Relaxed surfaces of La7Ni16 (I-42m)

Miller indices refer to the conventional cell with roughly a = 7.4 Å, c = 14.5 Å. A slab's termination, or an adsorbate's site, needn't be the most stable one. Unless it was free, the lattice is the bulk crystal's, which may come from another functional.

A (001) slab (28 La and 64 Ni atoms), relaxed in r2SCAN:
92
Lattice="7.2717 0 0 0 14.5435 0 0 0 29.9974" pbc="T T F"
La 0 0 8.276
La 2.961 2.756 8.528
La 4.31 11.787 8.528
Ni 4.627 0.792 8.933
Ni 6.456 2.671 8.937
Ni 1.012 4.502 8.925
Ni 6.259 10.041 8.925
Ni 0.816 11.872 8.937
Ni 2.645 13.751 8.933
Ni 2.803 6.29 8.97
Ni 4.469 8.253 8.97
La 5.697 5.652 9.081
La 1.575 8.891 9.081
Ni 0.896 6.377 10.493
Ni 6.376 8.166 10.493
Ni 4.663 2.775 10.612
Ni 2.881 4.562 10.623
Ni 4.39 9.982 10.623
Ni 2.608 11.768 10.612
Ni 6.399 0.857 10.664
Ni 0.873 13.687 10.664
La 3.636 0 11.298
La 0.228 3.455 11.283
La 7.043 11.089 11.283
La 3.636 7.272 11.415
Ni 6.316 6.256 12.154
Ni 0.956 8.287 12.154
Ni 1.023 0.966 12.319
Ni 4.623 4.515 12.293
Ni 2.649 10.028 12.293
Ni 6.249 13.577 12.319
Ni 2.876 2.767 12.361
Ni 4.396 11.776 12.361
La 5.803 1.486 13.528
La 1.433 5.813 13.504
La 5.838 8.73 13.504
La 1.469 13.058 13.528
Ni 6.345 4.503 14.036
Ni 0.927 10.04 14.036
Ni 2.799 0.957 14.068
Ni 0.984 2.8 14.072
Ni 4.508 6.314 14.062
Ni 2.763 8.23 14.062
Ni 6.288 11.743 14.072
Ni 4.473 13.587 14.068
La 3.636 3.669 14.999
La 3.636 10.874 14.999
Ni 4.473 0.957 15.93
Ni 6.288 2.8 15.926
Ni 2.763 6.314 15.935
Ni 4.508 8.23 15.935
Ni 0.984 11.743 15.926
Ni 2.799 13.587 15.93
Ni 0.927 4.503 15.961
Ni 6.345 10.04 15.961
La 1.469 1.486 16.47
La 5.838 5.813 16.494
La 1.433 8.73 16.494
La 5.803 13.058 16.47
Ni 4.396 2.767 17.636
Ni 2.876 11.776 17.636
Ni 6.249 0.966 17.679
Ni 2.649 4.515 17.705
Ni 4.623 10.028 17.705
Ni 1.023 13.577 17.679
Ni 0.956 6.256 17.844
Ni 6.316 8.287 17.844
La 3.636 7.272 18.582
La 3.636 0 18.699
La 7.043 3.455 18.714
La 0.228 11.089 18.714
Ni 0.873 0.857 19.334
Ni 6.399 13.687 19.334
Ni 2.608 2.775 19.385
Ni 4.39 4.562 19.374
Ni 2.881 9.982 19.374
Ni 4.663 11.768 19.385
Ni 6.376 6.377 19.505
Ni 0.896 8.166 19.505
La 1.575 5.652 20.916
La 5.697 8.891 20.916
Ni 4.469 6.29 21.027
Ni 2.803 8.253 21.027
Ni 2.645 0.792 21.065
Ni 0.816 2.671 21.06
Ni 6.259 4.502 21.073
Ni 1.012 10.041 21.073
Ni 6.456 11.872 21.06
Ni 4.627 13.751 21.065
La 4.31 2.756 21.469
La 2.961 11.787 21.469
La 0 0 21.721

A (001) slab with H added as an adsorbate (1 H, 28 La and 64 Ni atoms), relaxed in r2SCAN with the first 71 atoms held:
93
Lattice="7.2717 0 0 0 14.5435 0 0 0 29.9974" pbc="T T F"
La 0 0 7.026
La 2.961 2.756 7.278
La 4.31 11.787 7.278
Ni 4.627 0.792 7.683
Ni 6.456 2.671 7.687
Ni 1.012 4.502 7.675
Ni 2.803 6.29 7.72
Ni 4.469 8.253 7.72
Ni 6.259 10.041 7.675
Ni 0.816 11.872 7.687
Ni 2.645 13.751 7.683
La 5.697 5.652 7.831
La 1.575 8.891 7.831
Ni 0.896 6.377 9.243
Ni 6.376 8.166 9.243
Ni 6.399 0.857 9.414
Ni 4.663 2.775 9.362
Ni 2.881 4.562 9.373
Ni 4.39 9.982 9.373
Ni 2.608 11.768 9.362
Ni 0.873 13.687 9.414
La 3.636 0 10.048
La 0.228 3.455 10.033
La 7.043 11.089 10.033
La 3.636 7.272 10.165
Ni 6.316 6.256 10.904
Ni 0.956 8.287 10.904
Ni 4.623 4.515 11.043
Ni 2.649 10.028 11.043
Ni 1.023 0.966 11.069
Ni 2.876 2.767 11.111
Ni 4.396 11.776 11.111
Ni 6.249 13.577 11.069
La 5.803 1.486 12.278
La 1.433 5.813 12.254
La 5.838 8.73 12.254
La 1.469 13.058 12.278
Ni 2.799 0.957 12.818
Ni 0.984 2.8 12.822
Ni 6.345 4.503 12.786
Ni 4.508 6.314 12.812
Ni 2.763 8.23 12.812
Ni 0.927 10.04 12.786
Ni 6.288 11.743 12.822
Ni 4.473 13.587 12.818
La 3.636 3.669 13.749
La 3.636 10.874 13.749
Ni 4.473 0.957 14.68
Ni 6.288 2.8 14.676
Ni 0.927 4.503 14.711
Ni 2.763 6.314 14.685
Ni 4.508 8.23 14.685
Ni 6.345 10.04 14.711
Ni 0.984 11.743 14.676
Ni 2.799 13.587 14.68
La 1.469 1.486 15.22
La 5.838 5.813 15.244
La 1.433 8.73 15.244
La 5.803 13.058 15.22
Ni 6.249 0.966 16.429
Ni 4.396 2.767 16.386
Ni 2.876 11.776 16.386
Ni 1.023 13.577 16.429
Ni 2.649 4.515 16.455
Ni 4.623 10.028 16.455
Ni 0.956 6.256 16.594
Ni 6.316 8.287 16.594
La 3.636 7.272 17.332
La 3.636 0 17.449
La 7.043 3.455 17.464
La 0.228 11.089 17.464
Ni 0.873 0.858 18.083
Ni 2.609 2.781 18.139
Ni 4.391 4.574 18.129
Ni 2.883 9.971 18.131
Ni 4.664 11.764 18.139
Ni 6.4 13.685 18.083
Ni 6.365 6.385 18.274
Ni 0.906 8.159 18.273
La 1.557 5.632 19.645
La 5.712 8.912 19.65
Ni 2.641 0.788 19.813
Ni 0.811 2.679 19.805
Ni 6.25 4.487 19.832
Ni 4.481 6.273 19.829
Ni 2.794 8.272 19.827
Ni 1.021 10.057 19.833
Ni 6.461 11.865 19.806
Ni 4.634 13.758 19.814
La 4.311 2.737 20.214
La 2.96 11.812 20.215
La 0 0.002 20.47
H 3.604 7.244 20.814

A (001) slab with H added as an adsorbate (1 H, 28 La and 64 Ni atoms), relaxed in r2SCAN with the first 71 atoms held:
93
Lattice="7.2717 0 0 0 14.5435 0 0 0 29.9974" pbc="T T F"
La 0 0 7.026
La 2.961 2.756 7.278
La 4.31 11.787 7.278
Ni 4.627 0.792 7.683
Ni 6.456 2.671 7.687
Ni 1.012 4.502 7.675
Ni 2.803 6.29 7.72
Ni 4.469 8.253 7.72
Ni 6.259 10.041 7.675
Ni 0.816 11.872 7.687
Ni 2.645 13.751 7.683
La 5.697 5.652 7.831
La 1.575 8.891 7.831
Ni 0.896 6.377 9.243
Ni 6.376 8.166 9.243
Ni 6.399 0.857 9.414
Ni 4.663 2.775 9.362
Ni 2.881 4.562 9.373
Ni 4.39 9.982 9.373
Ni 2.608 11.768 9.362
Ni 0.873 13.687 9.414
La 3.636 0 10.048
La 0.228 3.455 10.033
La 7.043 11.089 10.033
La 3.636 7.272 10.165
Ni 6.316 6.256 10.904
Ni 0.956 8.287 10.904
Ni 4.623 4.515 11.043
Ni 2.649 10.028 11.043
Ni 1.023 0.966 11.069
Ni 2.876 2.767 11.111
Ni 4.396 11.776 11.111
Ni 6.249 13.577 11.069
La 5.803 1.486 12.278
La 1.433 5.813 12.254
La 5.838 8.73 12.254
La 1.469 13.058 12.278
Ni 2.799 0.957 12.818
Ni 0.984 2.8 12.822
Ni 6.345 4.503 12.786
Ni 4.508 6.314 12.812
Ni 2.763 8.23 12.812
Ni 0.927 10.04 12.786
Ni 6.288 11.743 12.822
Ni 4.473 13.587 12.818
La 3.636 3.669 13.749
La 3.636 10.874 13.749
Ni 4.473 0.957 14.68
Ni 6.288 2.8 14.676
Ni 0.927 4.503 14.711
Ni 2.763 6.314 14.685
Ni 4.508 8.23 14.685
Ni 6.345 10.04 14.711
Ni 0.984 11.743 14.676
Ni 2.799 13.587 14.68
La 1.469 1.486 15.22
La 5.838 5.813 15.244
La 1.433 8.73 15.244
La 5.803 13.058 15.22
Ni 6.249 0.966 16.429
Ni 4.396 2.767 16.386
Ni 2.876 11.776 16.386
Ni 1.023 13.577 16.429
Ni 2.649 4.515 16.455
Ni 4.623 10.028 16.455
Ni 0.956 6.256 16.594
Ni 6.316 8.287 16.594
La 3.636 7.272 17.332
La 3.636 0 17.449
La 7.043 3.455 17.464
La 0.228 11.089 17.464
Ni 0.853 0.863 18.094
Ni 2.606 2.773 18.148
Ni 4.399 4.544 18.117
Ni 2.842 9.986 18.065
Ni 4.645 11.763 18.112
Ni 6.372 13.692 18.075
Ni 6.401 6.361 18.251
Ni 0.986 8.114 18.291
La 1.659 5.568 19.669
La 5.779 8.79 19.715
Ni 2.646 0.812 19.819
Ni 0.798 2.655 19.806
Ni 6.268 4.509 19.82
Ni 4.452 6.248 19.758
Ni 0.94 10.129 19.8
Ni 6.397 11.868 19.81
Ni 4.604 13.748 19.811
Ni 2.806 8.445 19.904
La 4.416 2.653 20.179
La 3.136 11.558 20.343
La 0.084 14.333 20.458
H 3.701 9.154 21.031
